Relaxed point defects in Sc2SeS2 (Fddd)

Each is one defect in a periodic cell, named by the atoms that it adds and removes. Nearby atoms may have rearranged, and its site needn't be the most stable one. Unless it was free, the lattice is the bulk crystal's, which may come from another functional.

Se in place of one Sc atom (S24Sc23Se13, charge -3), loosely relaxed in r2SCAN+rVV10:
60
Lattice="-10.7518 0 0 -5.3759 -11.0755 0 -5.3759 0 11.0901" pbc="T T T"
Se -5.494 -10.098 0.827
Sc -9.394 -6.484 0.886
S -6.588 -2.848 0.948
Sc -4.02 -2.734 0.863
S -12.154 -10.072 0.998
S -11.96 -6.484 0.965
S -6.805 -6.426 0.953
S -12.17 -2.691 0.961
S -7.673 -10.243 1.142
Sc -6.615 -8.367 2.646
Se -3.992 -4.667 2.717
Sc -12.058 -4.587 2.713
Se -9.363 -4.551 2.736
Sc -6.833 -0.887 2.654
Sc -11.994 -0.825 2.723
Sc -12.168 -8.336 2.789
Se -9.425 -8.285 2.843
Sc -6.682 -4.624 2.814
Se -4.095 -0.931 2.81
Se -9.363 -1.131 3.028
Se -14.713 -8.075 3.06
S -17.327 -10.098 4.543
S -6.795 -6.516 4.525
S -11.925 -6.359 4.546
S -12.204 -2.802 4.529
Sc -14.737 -10.15 4.63
S -12.165 -10.217 4.563
S -6.585 -2.762 4.557
Sc -4.016 -2.785 4.645
Sc -9.373 -6.434 4.669
Sc -17.419 -8.291 6.403
Sc -12.06 -4.595 6.376
Sc -6.689 -0.946 6.39
S -9.23 -8.258 6.493
S -14.625 -4.61 6.48
S -9.479 -4.637 6.503
S -4.127 -0.981 6.476
S -14.856 -8.372 6.576
S -9.251 -0.863 6.565
Sc -9.377 -2.774 8.248
Se -17.413 -10.222 8.289
Sc -9.333 -10.177 8.309
Se -12.045 -10.089 8.304
Sc -14.74 -6.472 8.261
Se -12.042 -6.518 8.277
Sc -9.325 -6.478 8.348
Se -17.403 -6.395 8.295
Sc -14.787 -2.781 8.323
Se -6.697 -2.819 8.322
Se -12.058 -2.722 8.285
Sc -14.738 -10.162 8.383
S -9.216 -8.295 9.991
S -14.766 -0.982 9.96
S -14.881 -8.245 10.104
S -14.635 -4.685 10.091
S -9.496 -4.564 10.094
S -9.255 -1.013 10.063
Sc -12.068 -4.627 10.179
Sc -6.579 -0.858 10.249
Sc -17.497 -8.363 10.263

Se in place of one Sc atom (S24Sc23Se13, charge -2, atomic moments summing to 0.7 μB), loosely relaxed in r2SCAN+rVV10:
60
Lattice="-10.7518 0 0 -5.3759 -11.0755 0 -5.3759 0 11.0901" pbc="T T T"
Sc -4.016 -2.749 0.839
Se -16.02 -10.168 0.919
Sc -9.396 -6.482 0.884
S -6.586 -2.831 0.946
S -12.229 -10.075 1.003
S -11.969 -6.489 0.966
S -6.802 -6.425 0.955
S -12.171 -2.684 0.987
S -7.458 -10.211 1.082
Sc -6.762 -0.87 2.636
Sc -6.58 -8.334 2.674
Se -4.006 -4.656 2.715
Sc -12.069 -4.61 2.707
Se -9.374 -4.532 2.739
Sc -12.153 -8.329 2.795
Se -9.4 -8.308 2.817
Sc -6.695 -4.617 2.805
Sc -12.083 -0.896 2.827
Se -4.074 -0.908 2.787
Se -9.426 -1.051 2.889
Se -14.697 -8.023 3.12
S -6.795 -6.501 4.535
S -11.917 -6.366 4.546
S -12.224 -2.813 4.543
S -6.625 -2.723 4.529
S -12.169 -10.216 4.558
S -17.325 -10.085 4.552
Sc -4.044 -2.797 4.649
Sc -14.739 -10.097 4.668
Sc -9.37 -6.442 4.657
Sc -17.437 -8.279 6.423
Sc -12.07 -4.622 6.394
Sc -6.699 -0.933 6.398
S -9.241 -8.263 6.484
S -14.642 -4.631 6.464
S -9.49 -4.649 6.501
S -4.141 -0.985 6.455
S -9.266 -0.862 6.53
S -14.865 -8.369 6.595
Sc -9.382 -2.778 8.239
Se -17.418 -10.224 8.294
Sc -9.336 -10.186 8.288
Se -12.045 -10.091 8.333
Sc -14.757 -6.471 8.277
Se -12.062 -6.529 8.288
Sc -9.35 -6.486 8.343
Se -17.426 -6.392 8.317
Sc -14.787 -2.8 8.296
Se -6.699 -2.826 8.313
Se -12.058 -2.726 8.276
Sc -14.747 -10.166 8.393
S -14.749 -1.004 9.923
S -9.264 -8.315 9.997
S -14.904 -8.259 10.119
S -14.639 -4.683 10.094
S -9.499 -4.565 10.086
S -9.233 -1.012 10.065
Sc -12.072 -4.623 10.174
Sc -6.552 -0.884 10.239
Sc -17.524 -8.358 10.256

Sc in place of one S atom (S23Sc25Se12, charge +3), relaxed in r2SCAN+rVV10:
60
Lattice="-10.7518 0 0 -5.3759 -11.0755 0 -5.3759 0 11.0901" pbc="T T T"
Sc -14.751 -10.23 0.928
S -6.642 -10.138 0.935
S -6.847 -6.472 0.92
Sc -9.467 -6.393 0.901
Sc -4.052 -2.773 0.881
S -12.213 -10.099 0.968
S -11.994 -6.522 0.966
S -6.632 -2.821 1.005
S -12.224 -2.709 1.002
Se -9.42 -8.372 2.714
Sc -12.131 -4.62 2.721
Sc -6.717 -0.915 2.73
Se -14.807 -8.263 2.768
Sc -6.738 -8.303 2.847
Se -4.053 -4.701 2.764
Se -9.408 -4.54 2.75
Se -9.443 -1 2.779
Se -4.046 -0.844 2.761
Sc -12.109 -8.306 2.85
Sc -6.722 -4.595 2.856
Sc -12.139 -0.939 2.86
S -12.22 -10.207 4.574
S -17.384 -10.117 4.591
Sc -9.42 -6.464 4.64
S -6.837 -6.495 4.589
S -11.994 -6.405 4.565
S -12.22 -2.806 4.551
Sc -4.052 -2.767 4.647
S -6.632 -2.737 4.556
Sc -14.794 -10.149 4.675
Sc -12.101 -4.57 6.366
Sc -6.746 -0.966 6.364
Sc -17.489 -8.308 6.452
S -9.311 -8.246 6.527
S -14.668 -4.566 6.505
S -9.527 -4.646 6.49
S -4.175 -0.968 6.507
S -9.314 -0.873 6.53
S -14.925 -8.379 6.579
Sc -9.392 -10.196 8.203
Sc -14.829 -6.413 8.192
Sc -14.86 -10.223 8.335
Se -12.14 -10.093 8.316
Se -12.1 -6.51 8.308
Sc -9.361 -6.391 8.297
Sc -9.431 -2.778 8.269
Se -6.744 -2.842 8.292
Se -12.12 -2.686 8.287
Se -17.496 -10.19 8.399
Se -17.465 -6.417 8.385
Sc -14.804 -2.772 8.365
S -9.444 -8.332 10.115
S -14.679 -4.692 10.08
S -9.553 -4.563 10.096
S -9.298 -0.965 10.114
S -14.92 -0.871 10.087
Sc -12.016 -8.293 10.248
Sc -12.12 -4.507 10.204
Sc -6.733 -1.022 10.204
Sc -17.585 -8.293 10.27

Sc in place of one S atom (S23Sc25Se12, charge +5), loosely relaxed in r2SCAN+rVV10:
60
Lattice="-10.7518 0 0 -5.3759 -11.0755 0 -5.3759 0 11.0901" pbc="T T T"
S -6.662 -10.13 0.92
S -6.917 -6.473 0.923
Sc -4.082 -2.782 0.861
Sc -14.779 -10.267 0.96
S -12.238 -10.069 0.967
S -12.001 -6.498 0.971
Sc -9.501 -6.21 1.042
S -6.663 -2.853 0.998
S -12.25 -2.711 0.995
Se -9.446 -8.325 2.657
Sc -12.184 -4.593 2.735
Sc -6.746 -0.916 2.702
Se -4.076 -0.802 2.702
Se -14.832 -8.251 2.761
Se -4.072 -4.696 2.758
Se -9.474 -1.021 2.777
Sc -12.176 -0.935 2.84
Sc -12.139 -8.29 2.885
Sc -6.763 -8.298 2.871
Sc -6.707 -4.582 2.892
Se -9.422 -4.464 2.86
S -12.237 -2.775 4.548
S -6.631 -2.713 4.549
Sc -14.819 -10.152 4.627
S -12.247 -10.216 4.571
S -17.41 -10.124 4.596
S -6.861 -6.503 4.621
S -12.03 -6.385 4.583
Sc -4.06 -2.696 4.582
Sc -9.452 -6.497 4.67
Sc -12.107 -4.528 6.343
S -14.691 -4.484 6.421
S -9.355 -0.986 6.426
Sc -6.765 -0.984 6.356
Sc -17.524 -8.338 6.465
S -9.339 -8.267 6.542
S -9.546 -4.659 6.492
S -4.202 -0.964 6.502
S -14.939 -8.435 6.643
Sc -14.884 -6.287 7.958
Sc -14.931 -10.432 8.19
Sc -9.424 -10.233 8.185
Se -12.22 -10.078 8.345
Se -12.17 -6.549 8.303
Sc -9.397 -6.381 8.273
Se -6.744 -2.872 8.277
Sc -9.432 -2.824 8.276
Se -12.127 -2.682 8.288
Se -17.469 -6.448 8.424
Sc -14.821 -2.745 8.376
Se -17.53 -10.176 8.47
S -14.728 -4.791 10.008
S -9.467 -8.344 10.123
S -9.582 -4.6 10.091
S -9.349 -0.973 10.087
S -14.957 -0.878 10.092
Sc -12.153 -4.523 10.177
Sc -6.775 -1.041 10.184
Sc -17.742 -8.271 10.331
Sc -11.909 -8.291 10.286

Sc in place of one S atom (S23Sc25Se12, charge +4, atomic moments summing to 0.4 μB), relaxed in r2SCAN+rVV10:
60
Lattice="-10.7518 0 0 -5.3759 -11.0755 0 -5.3759 0 11.0901" pbc="T T T"
Sc -14.788 -10.245 0.936
S -6.674 -10.134 0.924
S -6.891 -6.479 0.914
Sc -4.079 -2.776 0.876
S -12.248 -10.09 0.965
S -12.011 -6.513 0.963
Sc -9.495 -6.308 0.975
S -6.659 -2.833 0.997
S -12.251 -2.711 0.994
Se -9.447 -8.356 2.689
Sc -12.172 -4.61 2.721
Sc -6.742 -0.918 2.715
Se -4.073 -0.825 2.736
Se -14.833 -8.26 2.762
Se -4.08 -4.703 2.76
Se -9.433 -4.502 2.797
Se -9.469 -1.006 2.777
Sc -12.171 -0.938 2.845
Sc -12.139 -8.3 2.861
Sc -6.765 -8.304 2.852
Sc -6.733 -4.591 2.863
S -12.247 -2.795 4.546
S -12.251 -10.212 4.567
S -17.412 -10.122 4.588
Sc -9.451 -6.479 4.647
S -6.865 -6.497 4.593
S -12.025 -6.396 4.568
S -6.652 -2.731 4.55
Sc -4.074 -2.738 4.614
Sc -14.823 -10.146 4.652
Sc -17.516 -8.318 6.447
Sc -12.121 -4.553 6.353
Sc -6.775 -0.976 6.353
S -9.336 -8.251 6.533
S -9.553 -4.651 6.486
S -14.697 -4.537 6.468
S -4.208 -0.967 6.502
S -9.353 -0.926 6.479
S -14.943 -8.397 6.604
Sc -14.859 -6.351 8.099
Sc -9.422 -10.211 8.192
Sc -14.902 -10.322 8.259
Se -12.188 -10.087 8.323
Se -12.142 -6.529 8.306
Sc -9.39 -6.38 8.286
Sc -9.45 -2.797 8.269
Se -6.763 -2.85 8.283
Se -12.142 -2.687 8.284
Se -17.526 -10.179 8.424
Se -17.478 -6.435 8.401
Sc -14.83 -2.76 8.365
S -9.467 -8.335 10.117
S -14.717 -4.725 10.056
S -9.583 -4.575 10.094
S -9.33 -0.969 10.1
S -14.947 -0.874 10.083
Sc -12.15 -4.513 10.192
Sc -6.761 -1.029 10.197
Sc -17.678 -8.287 10.294
Sc -11.978 -8.298 10.26

Sc in place of one Se atom (S24Sc25Se11, charge +3), loosely relaxed in r2SCAN+rVV10:
60
Lattice="-10.7518 0 0 -5.3759 -11.0755 0 -5.3759 0 11.0901" pbc="T T T"
Sc -9.393 -6.472 0.837
Sc -14.812 -10.235 0.873
Sc -4.052 -6.509 0.878
Sc -4.038 -2.698 0.907
S -6.605 -10.205 0.998
S -12.263 -10.077 1.037
S -12.149 -6.532 1.011
S -6.715 -6.433 0.989
S -6.596 -2.832 1.018
S -12.228 -2.745 1.003
Se -9.403 -8.373 2.726
Sc -6.757 -8.358 2.737
Se -9.388 -4.577 2.731
Sc -6.735 -0.921 2.745
Se -4.016 -4.741 2.838
Sc -12.032 -4.574 2.779
Se -9.417 -0.965 2.81
Sc -12.101 -0.929 2.82
Se -4.041 -0.867 2.809
Sc -12.015 -8.341 2.883
Sc -6.752 -4.581 2.889
S -17.31 -10.093 4.549
S -6.815 -6.539 4.543
S -12.253 -10.186 4.582
S -11.977 -6.419 4.563
S -12.215 -2.816 4.586
S -6.597 -2.727 4.592
Sc -9.395 -6.468 4.675
Sc -4.031 -2.733 4.746
Sc -14.788 -10.246 4.782
Sc -17.467 -8.317 6.425
Sc -12.098 -4.623 6.442
S -14.89 -8.37 6.515
S -9.3 -8.297 6.503
S -9.508 -4.67 6.516
S -14.671 -4.56 6.537
S -4.142 -0.956 6.549
Sc -6.714 -0.929 6.451
S -9.302 -0.914 6.557
Sc -14.792 -6.467 8.242
Se -17.475 -10.236 8.328
Sc -9.418 -10.176 8.264
Se -12.088 -10.094 8.341
Se -12.101 -6.525 8.336
Sc -9.419 -6.498 8.266
Se -17.482 -6.425 8.337
Sc -9.392 -2.79 8.266
Se -6.726 -2.85 8.339
Se -12.079 -2.707 8.34
Sc -14.766 -10.163 8.391
Sc -14.79 -2.78 8.385
S -14.898 -8.263 10.118
S -14.68 -4.685 10.129
S -9.295 -1.009 10.109
S -14.886 -0.873 10.117
Sc -17.438 -8.37 10.188
S -9.32 -8.315 10.166
S -9.507 -4.674 10.188
Sc -12.134 -4.581 10.196
Sc -6.714 -0.937 10.233

Sc in place of one Se atom (S24Sc25Se11, charge +5), loosely relaxed in r2SCAN+rVV10:
60
Lattice="-10.7518 0 0 -5.3759 -11.0755 0 -5.3759 0 11.0901" pbc="T T T"
Sc -4.006 -6.35 0.717
Sc -14.767 -10.456 0.752
Sc -9.437 -6.43 0.806
Sc -4.038 -2.648 0.934
S -6.5 -10.166 1.009
S -6.646 -6.442 1
S -6.596 -2.819 1.018
S -12.228 -2.715 1.008
S -12.326 -10.008 1.118
S -12.154 -6.548 1.063
Se -9.433 -8.372 2.725
Se -9.387 -4.558 2.716
Sc -6.922 -8.356 2.75
Se -4.012 -4.784 2.811
Sc -12.026 -4.54 2.791
Se -9.407 -0.971 2.827
Sc -12.097 -0.925 2.833
Sc -6.716 -0.932 2.77
Se -4.033 -0.834 2.83
Sc -6.744 -4.574 2.881
Sc -11.93 -8.346 2.987
S -17.298 -10.059 4.534
S -6.8 -6.554 4.527
S -12.292 -10.194 4.626
S -11.956 -6.412 4.573
S -12.204 -2.795 4.599
S -6.589 -2.727 4.602
Sc -9.367 -6.41 4.685
Sc -4.021 -2.755 4.724
Sc -14.809 -10.338 4.874
Sc -17.456 -8.318 6.448
S -14.877 -8.397 6.508
S -9.298 -8.292 6.492
S -9.507 -4.656 6.526
S -14.68 -4.601 6.494
Sc -12.105 -4.613 6.45
Sc -6.701 -0.954 6.477
S -4.133 -0.991 6.524
S -9.308 -0.93 6.595
Sc -9.439 -10.2 8.187
Sc -14.783 -6.493 8.228
Sc -9.423 -6.504 8.233
Se -12.098 -10.091 8.349
Se -12.094 -6.52 8.345
Se -17.489 -6.419 8.341
Se -6.719 -2.879 8.346
Sc -14.795 -2.838 8.325
Sc -9.386 -2.767 8.262
Se -12.072 -2.697 8.337
Se -17.505 -10.242 8.351
Sc -14.779 -10.146 8.428
S -14.887 -0.947 10.039
S -14.707 -4.69 10.122
S -9.51 -4.605 10.145
S -9.307 -0.989 10.125
Sc -17.439 -8.361 10.185
S -14.894 -8.255 10.153
S -9.327 -8.325 10.22
Sc -12.179 -4.554 10.179
Sc -6.741 -0.951 10.205

Sc in place of one Se atom (S24Sc25Se11, charge +4, atomic moments summing to 0.4 μB), loosely relaxed in r2SCAN+rVV10:
60
Lattice="-10.7518 0 0 -5.3759 -11.0755 0 -5.3759 0 11.0901" pbc="T T T"
Sc -14.796 -10.313 0.837
Sc -4.038 -6.457 0.816
Sc -9.42 -6.446 0.825
Sc -4.034 -2.677 0.93
S -6.571 -10.196 0.993
S -12.151 -6.543 1.031
S -6.694 -6.43 0.993
S -6.593 -2.831 1.016
S -12.224 -2.727 1.007
S -12.28 -10.05 1.058
Se -9.413 -8.378 2.726
Sc -6.825 -8.358 2.736
Se -9.39 -4.559 2.724
Sc -6.728 -0.925 2.746
Se -4.019 -4.765 2.83
Sc -12.034 -4.559 2.782
Se -9.414 -0.975 2.816
Sc -12.101 -0.926 2.829
Se -4.039 -0.846 2.822
Sc -11.977 -8.349 2.919
Sc -6.75 -4.575 2.891
S -17.309 -10.074 4.545
S -6.804 -6.549 4.534
S -12.276 -10.196 4.601
S -11.963 -6.419 4.563
S -12.208 -2.807 4.592
S -6.592 -2.716 4.596
Sc -9.378 -6.439 4.676
Sc -4.025 -2.746 4.732
Sc -14.803 -10.294 4.822
Sc -17.46 -8.316 6.44
Sc -12.099 -4.62 6.446
S -14.88 -8.39 6.509
S -9.297 -8.29 6.497
S -9.505 -4.663 6.518
S -14.674 -4.571 6.524
S -4.133 -0.978 6.536
Sc -6.704 -0.939 6.472
S -9.304 -0.916 6.574
Sc -9.431 -10.189 8.219
Sc -14.792 -6.483 8.232
Sc -9.421 -6.497 8.25
Se -17.494 -10.244 8.338
Se -12.095 -10.087 8.348
Se -12.101 -6.524 8.339
Se -17.489 -6.414 8.335
Se -6.718 -2.871 8.343
Sc -9.385 -2.782 8.264
Se -12.072 -2.701 8.339
Sc -14.775 -10.153 8.416
Sc -14.792 -2.797 8.369
S -14.891 -8.255 10.141
S -14.691 -4.69 10.125
S -9.302 -1.006 10.119
S -14.883 -0.884 10.098
Sc -17.434 -8.364 10.179
S -9.32 -8.326 10.174
S -9.505 -4.653 10.181
Sc -12.154 -4.568 10.184
Sc -6.727 -0.946 10.217
